Relaxed structures from a DFT study of Co(CO)3(NO) adsorbed on Si-terminated CoSi2(111) precovered with 2.7 O per nm²

They can include metastable forms and reference structures, such as a clean host or a free molecule. Learned potentials proposed many of the starting structures, and made any amorphous part.

A slab (Co36O3Si72), relaxed in rev-vdW-DF2 with the first 54 atoms held:
111
Lattice="11.3475 0 0 -5.6737 9.8272 0 0 0 25" pbc="T T F"
Si 0 2.184 6
Si 3.783 2.184 6
Si 7.565 2.184 6
Si -1.891 5.46 6
Si 1.891 5.46 6
Si 5.674 5.46 6
Si -3.782 8.735 6
Si 0 8.735 6
Si 3.783 8.735 6
Co 1.891 1.092 6.772
Co 5.674 1.092 6.772
Co 9.456 1.092 6.772
Co 0 4.368 6.772
Co 3.783 4.368 6.772
Co 7.565 4.368 6.772
Co -1.891 7.643 6.772
Co 1.891 7.643 6.772
Co 5.674 7.643 6.772
Si 0 0 7.544
Si 3.783 0 7.544
Si 7.565 0 7.544
Si -1.891 3.276 7.544
Si 1.891 3.276 7.544
Si 5.674 3.276 7.544
Si -3.783 6.552 7.544
Si 0 6.552 7.544
Si 3.783 6.552 7.544
Si 1.891 1.092 9.088
Si 5.674 1.092 9.088
Si 9.456 1.092 9.088
Si 0 4.368 9.088
Si 3.783 4.368 9.088
Si 7.565 4.368 9.088
Si -1.891 7.643 9.088
Si 1.891 7.643 9.088
Si 5.674 7.643 9.088
Co 0 0 9.861
Co 3.783 0 9.861
Co 7.565 0 9.861
Co -1.891 3.276 9.861
Co 1.891 3.276 9.861
Co 5.674 3.276 9.861
Co -3.783 6.552 9.861
Co 0 6.552 9.861
Co 3.783 6.552 9.861
Si 0 2.184 10.633
Si 3.783 2.184 10.633
Si 7.565 2.184 10.633
Si -1.891 5.46 10.633
Si 1.891 5.46 10.633
Si 5.674 5.46 10.633
Si -3.782 8.735 10.633
Si 0 8.735 10.633
Si 3.783 8.735 10.633
Si -1.849 3.244 12.2
Si 1.902 3.246 12.2
Si 5.698 3.249 12.197
Si -3.757 6.549 12.19
Si 0.027 6.523 12.182
Si 3.813 6.551 12.189
Si -5.644 9.819 12.2
Si -1.871 9.815 12.177
Si 1.925 9.818 12.176
Co 3.783 2.158 12.948
Co 7.607 2.161 12.947
Co -1.87 5.438 12.926
Co 1.919 5.44 12.924
Co 5.697 5.446 12.935
Co 0.023 8.716 12.9
Co 3.802 8.745 12.948
Co 0.025 2.149 12.988
Co -3.753 8.742 12.953
Si 5.693 1.075 13.694
Si 0.02 4.352 13.711
Si 3.8 4.352 13.705
Si 7.586 4.352 13.708
Si -1.868 7.627 13.69
Si 1.91 7.629 13.687
Si 5.692 7.643 13.705
Si 1.905 1.079 13.817
Si 9.483 1.081 13.815
Si 0.021 8.71 15.14
Si 3.814 2.166 15.236
Si 7.577 2.163 15.238
Si -1.864 5.464 15.234
Si 1.915 5.465 15.229
Si 5.698 5.45 15.248
Si 0.03 2.129 15.323
Si -3.737 8.718 15.257
Si 3.78 8.721 15.255
Co 5.692 1.075 15.958
Co 0.027 4.348 16.017
Co 3.794 4.343 16.016
Co 7.601 4.345 16.018
Co -1.845 7.646 16.01
Co 1.887 7.646 16.006
Co 5.696 7.63 16
Co 1.957 1.074 16.214
Co 9.454 1.084 16.206
Si 5.695 3.305 16.634
Si -1.855 3.348 16.684
Si 1.897 3.348 16.69
Si -3.753 6.53 16.678
Si 0.019 6.517 16.664
Si 3.788 6.53 16.675
Si 5.693 9.766 16.676
Si 1.56 9.459 17.241
Si -1.528 9.447 17.26
O 2.994 0.592 17.805
O 8.389 0.603 17.784
O 5.691 0.076 17.877

A slab (Co36O3Si72), relaxed in rev-vdW-DF2 with the first 54 atoms held:
111
Lattice="11.3475 0 0 -5.6737 9.8272 0 0 0 25" pbc="T T F"
Si 0 2.184 6
Si 3.783 2.184 6
Si 7.565 2.184 6
Si -1.891 5.46 6
Si 1.891 5.46 6
Si 5.674 5.46 6
Si -3.782 8.735 6
Si 0 8.735 6
Si 3.783 8.735 6
Co 1.891 1.092 6.772
Co 5.674 1.092 6.772
Co 9.456 1.092 6.772
Co 0 4.368 6.772
Co 3.783 4.368 6.772
Co 7.565 4.368 6.772
Co -1.891 7.643 6.772
Co 1.891 7.643 6.772
Co 5.674 7.643 6.772
Si 0 0 7.544
Si 3.783 0 7.544
Si 7.565 0 7.544
Si -1.891 3.276 7.544
Si 1.891 3.276 7.544
Si 5.674 3.276 7.544
Si -3.783 6.552 7.544
Si 0 6.552 7.544
Si 3.783 6.552 7.544
Si 1.891 1.092 9.088
Si 5.674 1.092 9.088
Si 9.456 1.092 9.088
Si 0 4.368 9.088
Si 3.783 4.368 9.088
Si 7.565 4.368 9.088
Si -1.891 7.643 9.088
Si 1.891 7.643 9.088
Si 5.674 7.643 9.088
Co 0 0 9.861
Co 3.783 0 9.861
Co 7.565 0 9.861
Co -1.891 3.276 9.861
Co 1.891 3.276 9.861
Co 5.674 3.276 9.861
Co -3.783 6.552 9.861
Co 0 6.552 9.861
Co 3.783 6.552 9.861
Si 0 2.184 10.633
Si 3.783 2.184 10.633
Si 7.565 2.184 10.633
Si -1.891 5.46 10.633
Si 1.891 5.46 10.633
Si 5.674 5.46 10.633
Si -3.782 8.735 10.633
Si 0 8.735 10.633
Si 3.783 8.735 10.633
Si -1.833 3.234 12.204
Si 1.897 3.258 12.188
Si 5.701 3.253 12.196
Si -3.751 6.543 12.187
Si 0.022 6.53 12.181
Si 3.809 6.556 12.192
Si -5.646 9.815 12.197
Si -1.88 9.821 12.186
Si 1.919 9.817 12.175
Co 3.773 2.174 12.946
Co 7.617 2.158 12.943
Co -1.867 5.431 12.925
Co 1.908 5.451 12.929
Co 5.701 5.454 12.931
Co -3.761 8.733 12.943
Co 0.015 8.721 12.898
Co 0.045 2.135 13.016
Co 3.797 8.754 12.957
Si 5.685 1.091 13.673
Si 0.024 4.349 13.711
Si 7.585 4.347 13.701
Si 3.792 4.367 13.688
Si -1.878 7.624 13.69
Si 1.9 7.645 13.693
Si 5.683 7.65 13.706
Si 1.931 1.051 13.834
Si 9.486 1.087 13.833
Si -0.016 8.707 15.142
Si 3.781 2.198 15.241
Si 7.579 2.153 15.247
Si -1.85 5.427 15.229
Si 1.905 5.523 15.229
Si 5.692 5.461 15.238
Si 0.049 2.123 15.343
Si -3.743 8.711 15.258
Si 3.779 8.726 15.266
Co 5.658 1.135 15.92
Co 0.068 4.322 16.016
Co 7.593 4.345 16.005
Co 3.763 4.372 15.986
Co -1.868 7.583 16.001
Co 5.686 7.629 16.004
Co 1.856 7.697 16.019
Co 9.477 1.076 16.228
Co 2.061 0.975 16.267
Si 5.672 3.339 16.608
Si -1.856 3.342 16.672
Si 0.013 6.506 16.684
Si 3.763 6.549 16.661
Si 7.582 6.514 16.697
Si -5.623 9.752 16.697
Si 1.935 3.384 16.875
Si -1.623 9.609 16.909
Si 1.463 9.521 17.252
O 5.551 0.163 17.799
O 8.321 0.646 17.768
O 2.044 2.114 17.865

A slab (C3Co37NO7Si72), relaxed in rev-vdW-DF2 with the first 54 atoms held:
120
Lattice="11.3475 0 0 -5.6737 9.8272 0 0 0 30" pbc="T T F"
Si 0 2.184 6
Si 3.783 2.184 6
Si 7.565 2.184 6
Si -1.891 5.46 6
Si 1.891 5.46 6
Si 5.674 5.46 6
Si -3.782 8.735 6
Si 0 8.735 6
Si 3.783 8.735 6
Co 1.891 1.092 6.772
Co 5.674 1.092 6.772
Co 9.456 1.092 6.772
Co 0 4.368 6.772
Co 3.783 4.368 6.772
Co 7.565 4.368 6.772
Co -1.891 7.643 6.772
Co 1.891 7.643 6.772
Co 5.674 7.643 6.772
Si 0 0 7.544
Si 3.783 0 7.544
Si 7.565 0 7.544
Si -1.891 3.276 7.544
Si 1.891 3.276 7.544
Si 5.674 3.276 7.544
Si -3.783 6.552 7.544
Si 0 6.552 7.544
Si 3.783 6.552 7.544
Si 1.891 1.092 9.088
Si 5.674 1.092 9.088
Si 9.456 1.092 9.088
Si 0 4.368 9.088
Si 3.783 4.368 9.088
Si 7.565 4.368 9.088
Si -1.891 7.643 9.088
Si 1.891 7.643 9.088
Si 5.674 7.643 9.088
Co 0 0 9.861
Co 3.783 0 9.861
Co 7.565 0 9.861
Co -1.891 3.276 9.861
Co 1.891 3.276 9.861
Co 5.674 3.276 9.861
Co -3.783 6.552 9.861
Co 0 6.552 9.861
Co 3.783 6.552 9.861
Si 0 2.184 10.633
Si 3.783 2.184 10.633
Si 7.565 2.184 10.633
Si -1.891 5.46 10.633
Si 1.891 5.46 10.633
Si 5.674 5.46 10.633
Si -3.782 8.735 10.633
Si 0 8.735 10.633
Si 3.783 8.735 10.633
Si -1.848 3.243 12.201
Si 1.903 3.245 12.2
Si 5.7 3.247 12.197
Si -3.758 6.548 12.19
Si 0.027 6.523 12.182
Si 3.814 6.551 12.189
Si -5.643 9.819 12.201
Si -1.872 9.815 12.177
Si 1.926 9.818 12.176
Co 3.784 2.159 12.947
Co 7.609 2.16 12.948
Co -1.871 5.437 12.925
Co 1.92 5.44 12.923
Co 5.698 5.444 12.935
Co 0.023 8.717 12.898
Co 3.804 8.745 12.949
Co 0.025 2.148 12.99
Co -3.753 8.741 12.953
Si 5.693 1.076 13.694
Si 0.02 4.351 13.708
Si 3.8 4.351 13.705
Si 7.587 4.35 13.71
Si -1.869 7.627 13.688
Si 1.91 7.63 13.684
Si 5.693 7.642 13.706
Si 1.905 1.077 13.817
Si 9.484 1.08 13.819
Si 0.02 8.71 15.137
Si 3.813 2.163 15.236
Si 7.58 2.157 15.243
Si 5.7 5.448 15.247
Si -1.863 5.465 15.233
Si 1.914 5.468 15.227
Si 0.031 2.123 15.329
Si -3.74 8.718 15.26
Si 3.784 8.721 15.259
Co 5.691 1.073 15.958
Co 0.027 4.348 16.01
Co 3.794 4.343 16.015
Co 7.602 4.342 16.02
Co -1.845 7.649 16.006
Co 1.886 7.65 15.999
Co 5.695 7.626 16.001
Co 1.959 1.071 16.21
Co 9.459 1.081 16.212
Si 5.695 3.305 16.633
Si -1.853 3.347 16.684
Si 1.897 3.346 16.681
Si -3.751 6.529 16.675
Si 0.018 6.518 16.665
Si 3.786 6.529 16.669
Si 5.697 9.759 16.702
Si 1.56 9.472 17.228
Si -1.531 9.458 17.25
O 2.984 0.589 17.817
O 8.398 0.593 17.799
O 5.689 0.082 17.874
O 0.422 2.441 19.571
O 3.412 7.956 19.698
C 0.281 1.332 19.838
O -3.091 8.069 19.923
N 4.343 8.612 19.922
C -4.076 8.648 20.055
Co 5.696 9.454 20.368
C -5.553 9.677 22.143
O -5.508 9.801 23.284

A slab (C3Co37NO7Si72), relaxed in rev-vdW-DF2 with the first 54 atoms held:
120
Lattice="11.3475 0 0 -5.6737 9.8272 0 0 0 30" pbc="T T F"
Si 0 2.184 6
Si 3.783 2.184 6
Si 7.565 2.184 6
Si -1.891 5.46 6
Si 1.891 5.46 6
Si 5.674 5.46 6
Si -3.782 8.735 6
Si 0 8.735 6
Si 3.783 8.735 6
Co 1.891 1.092 6.772
Co 5.674 1.092 6.772
Co 9.456 1.092 6.772
Co 0 4.368 6.772
Co 3.783 4.368 6.772
Co 7.565 4.368 6.772
Co -1.891 7.643 6.772
Co 1.891 7.643 6.772
Co 5.674 7.643 6.772
Si 0 0 7.544
Si 3.783 0 7.544
Si 7.565 0 7.544
Si -1.891 3.276 7.544
Si 1.891 3.276 7.544
Si 5.674 3.276 7.544
Si -3.783 6.552 7.544
Si 0 6.552 7.544
Si 3.783 6.552 7.544
Si 1.891 1.092 9.088
Si 5.674 1.092 9.088
Si 9.456 1.092 9.088
Si 0 4.368 9.088
Si 3.783 4.368 9.088
Si 7.565 4.368 9.088
Si -1.891 7.643 9.088
Si 1.891 7.643 9.088
Si 5.674 7.643 9.088
Co 0 0 9.861
Co 3.783 0 9.861
Co 7.565 0 9.861
Co -1.891 3.276 9.861
Co 1.891 3.276 9.861
Co 5.674 3.276 9.861
Co -3.783 6.552 9.861
Co 0 6.552 9.861
Co 3.783 6.552 9.861
Si 0 2.184 10.633
Si 3.783 2.184 10.633
Si 7.565 2.184 10.633
Si -1.891 5.46 10.633
Si 1.891 5.46 10.633
Si 5.674 5.46 10.633
Si -3.782 8.735 10.633
Si 0 8.735 10.633
Si 3.783 8.735 10.633
Si -1.848 3.244 12.2
Si 1.903 3.245 12.2
Si 5.699 3.249 12.197
Si -3.756 6.548 12.19
Si 0.028 6.522 12.182
Si 3.813 6.55 12.189
Si -5.644 9.819 12.201
Si -1.87 9.815 12.177
Si 1.926 9.819 12.176
Co 3.784 2.158 12.947
Co 7.607 2.161 12.947
Co -1.869 5.437 12.927
Co 1.92 5.439 12.924
Co 5.698 5.446 12.935
Co 0.025 8.716 12.898
Co 3.803 8.744 12.947
Co 0.025 2.149 12.989
Co -3.752 8.742 12.952
Si 5.694 1.076 13.694
Si 0.02 4.351 13.713
Si 3.8 4.351 13.705
Si 7.587 4.351 13.709
Si -1.867 7.627 13.689
Si 1.91 7.628 13.687
Si 5.693 7.644 13.706
Si 1.905 1.078 13.816
Si 9.482 1.081 13.815
Si 0.022 8.711 15.138
Si 3.814 2.165 15.236
Si 7.581 2.162 15.241
Si -1.863 5.463 15.238
Si 1.916 5.464 15.228
Si 5.7 5.452 15.247
Si 0.03 2.131 15.327
Si -3.735 8.717 15.256
Si 3.781 8.722 15.255
Co 5.697 1.073 15.957
Co 0.028 4.348 16.02
Co 3.795 4.345 16.015
Co 7.603 4.345 16.019
Co -1.843 7.648 16.007
Co 1.889 7.646 16.006
Co 5.697 7.63 16.002
Co 1.961 1.072 16.21
Co 9.454 1.085 16.202
Si 5.695 3.306 16.622
Si 1.898 3.348 16.694
Si -1.855 3.35 16.708
Si -3.751 6.531 16.68
Si 0.022 6.519 16.657
Si 3.789 6.531 16.678
Si 5.694 9.765 16.667
Si 1.57 9.466 17.233
Si -1.525 9.446 17.262
O 2.997 0.593 17.806
O 8.4 0.597 17.804
O 5.697 0.079 17.873
O 0.014 1.435 19.61
O 6.563 2.626 19.62
O -1.164 6.006 19.743
C -0.826 2.175 19.866
N 7.656 2.901 19.884
C -1.534 4.937 19.952
Co 9.196 3.298 20.348
C 9.411 3.298 22.127
O -1.823 3.29 23.27

A slab (C3Co37NO7Si72), relaxed in rev-vdW-DF2 with the first 54 atoms held:
120
Lattice="11.3475 0 0 -5.6737 9.8272 0 0 0 30" pbc="T T F"
Si 0 2.184 6
Si 3.783 2.184 6
Si 7.565 2.184 6
Si -1.891 5.46 6
Si 1.891 5.46 6
Si 5.674 5.46 6
Si -3.782 8.735 6
Si 0 8.735 6
Si 3.783 8.735 6
Co 1.891 1.092 6.772
Co 5.674 1.092 6.772
Co 9.456 1.092 6.772
Co 0 4.368 6.772
Co 3.783 4.368 6.772
Co 7.565 4.368 6.772
Co -1.891 7.643 6.772
Co 1.891 7.643 6.772
Co 5.674 7.643 6.772
Si 0 0 7.544
Si 3.783 0 7.544
Si 7.565 0 7.544
Si -1.891 3.276 7.544
Si 1.891 3.276 7.544
Si 5.674 3.276 7.544
Si -3.783 6.552 7.544
Si 0 6.552 7.544
Si 3.783 6.552 7.544
Si 1.891 1.092 9.088
Si 5.674 1.092 9.088
Si 9.456 1.092 9.088
Si 0 4.368 9.088
Si 3.783 4.368 9.088
Si 7.565 4.368 9.088
Si -1.891 7.643 9.088
Si 1.891 7.643 9.088
Si 5.674 7.643 9.088
Co 0 0 9.861
Co 3.783 0 9.861
Co 7.565 0 9.861
Co -1.891 3.276 9.861
Co 1.891 3.276 9.861
Co 5.674 3.276 9.861
Co -3.783 6.552 9.861
Co 0 6.552 9.861
Co 3.783 6.552 9.861
Si 0 2.184 10.633
Si 3.783 2.184 10.633
Si 7.565 2.184 10.633
Si -1.891 5.46 10.633
Si 1.891 5.46 10.633
Si 5.674 5.46 10.633
Si -3.782 8.735 10.633
Si 0 8.735 10.633
Si 3.783 8.735 10.633
Si -1.867 3.248 12.197
Si 1.934 3.243 12.2
Si 5.684 3.245 12.2
Si -3.753 6.549 12.189
Si 0.026 6.547 12.19
Si 3.809 6.522 12.182
Si -5.64 9.818 12.176
Si -1.862 9.818 12.201
Si 1.912 9.814 12.177
Co 0.042 2.161 12.946
Co 7.566 2.157 12.947
Co -1.868 5.446 12.935
Co 1.913 5.436 12.927
Co 5.701 5.438 12.924
Co -3.763 8.742 12.947
Co 3.806 8.715 12.899
Co 3.806 2.148 12.989
Co 0.03 8.741 12.952
Si 9.476 1.075 13.693
Si 0.022 4.35 13.709
Si 3.802 4.35 13.713
Si 7.582 4.351 13.705
Si -1.873 7.643 13.705
Si 1.915 7.626 13.689
Si 5.692 7.628 13.687
Si 1.917 1.08 13.814
Si 5.686 1.077 13.816
Si 3.803 8.709 15.138
Si 0.015 2.16 15.24
Si 7.595 2.163 15.236
Si -1.866 5.451 15.247
Si 1.919 5.461 15.238
Si 5.697 5.462 15.229
Si 3.811 2.129 15.327
Si -3.786 8.72 15.255
Si 0.046 8.716 15.256
Co 9.478 1.072 15.956
Co 0.037 4.344 16.019
Co 3.808 4.346 16.02
Co 7.576 4.343 16.015
Co -1.869 7.628 16.002
Co 1.938 7.646 16.008
Co 5.67 7.645 16.006
Co 1.888 1.083 16.2
Co 5.742 1.07 16.211
Si -1.872 3.305 16.619
Si 1.925 3.348 16.707
Si 5.679 3.346 16.694
Si 0.03 6.53 16.68
Si 3.803 6.517 16.659
Si 7.57 6.529 16.678
Si -1.872 9.764 16.666
Si 5.351 9.466 17.232
Si 2.256 9.445 17.262
O 0.833 0.595 17.803
O 6.778 0.592 17.807
O 9.478 0.078 17.873
O 3.697 1.33 19.631
O -1.066 2.642 19.605
O 2.628 5.937 19.753
C 2.875 2.092 19.88
N 0.031 2.892 19.879
C 2.234 4.876 19.959
Co 1.577 3.251 20.353
C 1.782 3.244 22.133
O 1.887 3.23 23.277

A slab (C3Co37NO7Si72), relaxed in rev-vdW-DF2 with the first 54 atoms held:
120
Lattice="11.3475 0 0 -5.6737 9.8272 0 0 0 30" pbc="T T F"
Si 0 2.184 6
Si 3.783 2.184 6
Si 7.565 2.184 6
Si -1.891 5.46 6
Si 1.891 5.46 6
Si 5.674 5.46 6
Si -3.782 8.735 6
Si 0 8.735 6
Si 3.783 8.735 6
Co 1.891 1.092 6.772
Co 5.674 1.092 6.772
Co 9.456 1.092 6.772
Co 0 4.368 6.772
Co 3.783 4.368 6.772
Co 7.565 4.368 6.772
Co -1.891 7.643 6.772
Co 1.891 7.643 6.772
Co 5.674 7.643 6.772
Si 0 0 7.544
Si 3.783 0 7.544
Si 7.565 0 7.544
Si -1.891 3.276 7.544
Si 1.891 3.276 7.544
Si 5.674 3.276 7.544
Si -3.783 6.552 7.544
Si 0 6.552 7.544
Si 3.783 6.552 7.544
Si 1.891 1.092 9.088
Si 5.674 1.092 9.088
Si 9.456 1.092 9.088
Si 0 4.368 9.088
Si 3.783 4.368 9.088
Si 7.565 4.368 9.088
Si -1.891 7.643 9.088
Si 1.891 7.643 9.088
Si 5.674 7.643 9.088
Co 0 0 9.861
Co 3.783 0 9.861
Co 7.565 0 9.861
Co -1.891 3.276 9.861
Co 1.891 3.276 9.861
Co 5.674 3.276 9.861
Co -3.783 6.552 9.861
Co 0 6.552 9.861
Co 3.783 6.552 9.861
Si 0 2.184 10.633
Si 3.783 2.184 10.633
Si 7.565 2.184 10.633
Si -1.891 5.46 10.633
Si 1.891 5.46 10.633
Si 5.674 5.46 10.633
Si -3.782 8.735 10.633
Si 0 8.735 10.633
Si 3.783 8.735 10.633
Si -1.848 3.243 12.201
Si 1.903 3.245 12.2
Si 5.699 3.248 12.197
Si -3.757 6.548 12.19
Si 0.027 6.524 12.182
Si 3.814 6.55 12.189
Si -5.643 9.819 12.2
Si -1.87 9.816 12.177
Si 1.926 9.819 12.176
Co 3.784 2.158 12.948
Co 7.608 2.16 12.948
Co -1.87 5.437 12.925
Co 1.92 5.44 12.923
Co 5.698 5.444 12.935
Co 0.024 8.717 12.899
Co 3.804 8.745 12.948
Co 0.025 2.149 12.99
Co -3.752 8.742 12.953
Si 5.694 1.076 13.696
Si 0.02 4.352 13.709
Si 3.801 4.351 13.706
Si 7.588 4.351 13.71
Si -1.867 7.627 13.688
Si 1.91 7.629 13.685
Si 5.693 7.642 13.705
Si 1.906 1.078 13.817
Si 9.484 1.081 13.817
Si 0.022 8.711 15.139
Si 3.815 2.165 15.236
Si 7.579 2.16 15.241
Si 5.7 5.448 15.247
Si -1.863 5.466 15.233
Si 1.916 5.468 15.228
Si 0.032 2.128 15.327
Si -3.737 8.718 15.257
Si 3.782 8.721 15.257
Co 5.692 1.074 15.961
Co 0.028 4.35 16.012
Co 3.795 4.343 16.018
Co 7.604 4.343 16.021
Co -1.843 7.649 16.007
Co 1.888 7.65 16.003
Co 5.697 7.627 16
Co 1.961 1.073 16.212
Co 9.457 1.083 16.209
Si 5.697 3.306 16.636
Si -1.851 3.349 16.686
Si 1.897 3.348 16.688
Si -3.75 6.53 16.677
Si 0.02 6.519 16.666
Si 3.788 6.53 16.673
Si 5.696 9.761 16.676
Si 1.563 9.461 17.244
Si -1.53 9.449 17.262
O 2.989 0.59 17.817
O 8.391 0.604 17.794
O 5.69 0.078 17.878
O 0.22 2.3 19.559
O 3.518 8.02 19.817
O -3.188 7.99 19.894
C 0.196 1.249 20.023
C -4.103 8.599 20.232
C 4.428 8.62 20.183
Co 5.832 9.497 20.884
N -5.544 9.629 22.529
O -5.561 9.72 23.686
